Relaxed structures: amorphous Hf65Al22Zr13 oxide

A learned potential made each cell by melting and quenching, and DFT then relaxed it at 0 K.

A cell of the glass, with its volume free (Al6Hf22O63Zr5), relaxed in r2SCAN+rVV10:
96
Lattice="10.6263 0 0 0 10.6263 0 0 0 10.6263" pbc="T T T"
O 7.46 9.26 0.032
O 2.539 1.897 0.069
O 2.351 4.426 0.117
Hf 6.372 5.091 0.57
O 9.778 7.698 0.668
Zr 9.5 9.591 0.736
O 4.85 0.116 0.834
Hf 8.934 2.913 0.817
O 7.714 1.344 0.853
Al 5.954 1.48 0.926
O 3.581 8.486 0.886
Hf 5.669 8.876 0.923
Hf 3.486 6.225 1.226
O 5.576 6.785 1.221
O 10.235 4.468 1.344
Hf 1.292 3.012 1.429
O 0.705 10.393 1.382
O 4.586 4.456 1.547
Hf 2.75 10.465 1.484
O 1.515 6.467 1.774
O 7.466 3.969 1.974
Hf 10.211 6.34 2.018
O 10.171 2.129 2.365
O 2.629 1.765 2.492
O 5.487 2.133 2.513
O 8.735 9.773 2.669
O 2.218 4.306 2.885
O 5.913 9 2.872
Hf 3.912 3.243 3.201
O 3.581 6.708 3.159
O 3.161 9.509 3.212
O 9.015 7.242 3.394
Al 1.923 6.079 3.624
Hf 9.74 0.604 3.662
Al 4.601 8.051 3.738
Hf 6.858 2.951 3.823
O 1.002 7.689 3.942
O 0.036 5.337 4.003
Hf 7.553 8.542 4.106
O 7.887 1.293 4.217
O 6.056 7.029 4.229
O 0.904 0.119 4.431
O 5.348 4.211 4.37
O 7.974 4.305 4.894
Hf 2.081 9.145 4.917
O 10.107 2.076 5.123
O 3.186 2.653 5.213
Hf 9.983 4.05 5.345
O 2.21 5.829 5.346
Zr 10.099 7.083 5.281
O 3.915 8.353 5.332
O 5.782 1.754 5.393
O 6.294 9.451 5.445
O 8.969 9.922 5.41
Hf 6.547 5.739 5.63
O 8.104 7.226 5.683
Zr 1.306 1.566 5.941
O 2.815 0.108 6.097
Hf 7.268 0.463 6.112
Hf 2.973 4.402 6.293
O 1.053 3.565 6.4
O 0.527 8.488 6.371
O 4.697 5.533 6.553
Hf 4.284 1.378 6.659
O 9.865 5.539 6.666
Al 4.941 8.908 6.657
O 6.02 7.523 7.301
O 0.332 0.653 7.439
O 5.302 10.52 7.43
O 7.694 1.969 7.454
O 7.283 4.899 7.477
Hf 9.817 9.558 7.491
O 4.797 3.071 7.711
O 3.55 8.276 7.84
O 7.872 9.938 7.791
O 2.602 1.967 8.089
O 2.795 4.875 8.257
Hf 4.476 6.489 8.287
O 9.093 7.739 8.273
Hf 6.701 3.247 8.443
Zr 8.92 5.738 8.604
Hf 7.188 8.348 8.851
Zr 1.132 0.898 9.375
O 0.037 5.47 9.374
Hf 3.645 3.189 9.521
Al 1.704 5.516 9.506
O 10.203 10.079 9.466
O 5.072 4.985 9.595
O 5.217 8.225 9.604
Al 3.353 8.613 9.629
O 7.404 6.493 9.849
O 2.831 6.852 9.824
O 7.978 3.988 9.917
O 2.434 10.065 9.899
O 5.524 2.531 10.174
O 0.008 2.311 10.393

A cell of the glass, with its volume free (Al8Hf22O64Zr4), relaxed in r2SCAN+rVV10:
98
Lattice="10.5241 0 0 0 10.5241 0 0 0 10.5241" pbc="T T T"
O 4.413 6.662 0.084
O 9.658 8.716 0.156
O 5.835 1.544 0.421
O 3.888 10.285 0.411
Al 2.423 0.647 0.544
O 9.876 1.172 0.49
O 1.372 7.67 0.456
Hf 4.328 3.024 0.639
O 8.478 3.498 0.603
O 6.037 8.778 0.647
O 5.803 4.388 0.893
Hf 2.604 6.262 1.161
O 10.022 5.458 1.351
Al 5.215 7.468 1.447
O 7.829 0.338 1.715
O 3.097 4.305 1.775
Hf 10.318 7.59 1.868
Al 9.617 0.338 2.028
O 8.254 7.824 1.985
O 1.97 1.156 2.191
Hf 6.045 0.959 2.435
O 3.764 7.505 2.441
O 4.287 2.091 2.453
Zr 9.147 3.655 2.596
Al 6.315 4.663 2.62
O 6.076 6.444 2.581
O 1.38 6.495 2.739
O 6.999 2.857 2.791
O 10.424 9.47 2.752
O 9.701 1.677 3.193
Hf 2.416 3.12 3.239
Al 3.128 0.378 3.304
O 7.993 5.143 3.261
O 4.746 10.098 3.284
O 0.556 3.904 3.458
Hf 7.673 7.107 3.754
O 2.275 9.449 3.793
O 9.856 7.186 4.035
O 5.497 4.247 4.203
Hf 3.721 8.156 4.364
O 6.279 1.139 4.536
O 6.075 8.351 4.538
O 2.969 1.654 4.585
Hf 0.984 5.715 4.592
Al 6.674 2.891 4.684
O 2.777 4.566 4.659
Zr 0.501 8.97 4.811
O 8.413 3.125 5.02
Al 5.735 10.076 5.098
O 1.948 7.401 5.189
O 9.166 9.899 5.164
Zr 9.779 1.404 5.267
O 1.069 0.244 5.759
O 4.52 6.751 5.769
O 4.062 9.801 5.76
Hf 4.398 4.698 5.911
O 7.662 6.663 5.864
O 10.354 5.314 6.127
Hf 2.957 0.92 6.47
O 6.203 3.293 6.457
O 8.185 1.119 6.64
O 6.576 9.601 6.605
O 10.293 2.613 6.733
O 3.763 2.889 6.811
Hf 6.11 7.639 6.792
O 10.178 8.253 6.818
Hf 8.343 3.067 7.188
Hf 9.265 6.507 7.201
Hf 8.544 9.72 7.153
O 2.93 5.235 7.341
Al 5.266 2.516 7.864
O 5.549 5.823 7.942
O 1.916 1.715 7.965
O 4.685 0.848 8.058
O 7.845 7.929 8.177
O 8.322 4.852 8.294
O 2.319 8.085 8.275
O 10.058 10.256 8.351
O 4.994 8.34 8.461
Hf 2.43 3.678 8.571
Hf 3.607 6.686 8.65
O 8.991 2.101 8.853
O 6.768 2.846 8.855
O 10.233 6.58 9.016
Hf 0.304 1.425 9.152
O 4.5 3.657 9.156
Zr 0.639 8.592 9.157
O 0.511 3.608 9.343
O 7.328 10.248 9.411
Hf 6.453 4.841 9.478
Hf 5.228 10.037 9.522
O 2.437 5.367 9.818
Hf 9.665 4.908 10.03
O 1.361 10.352 10.004
O 7.624 6.219 10.321
Hf 7.869 1.557 10.373
O 2.617 2.287 10.358
Hf 7.801 8.229 10.354
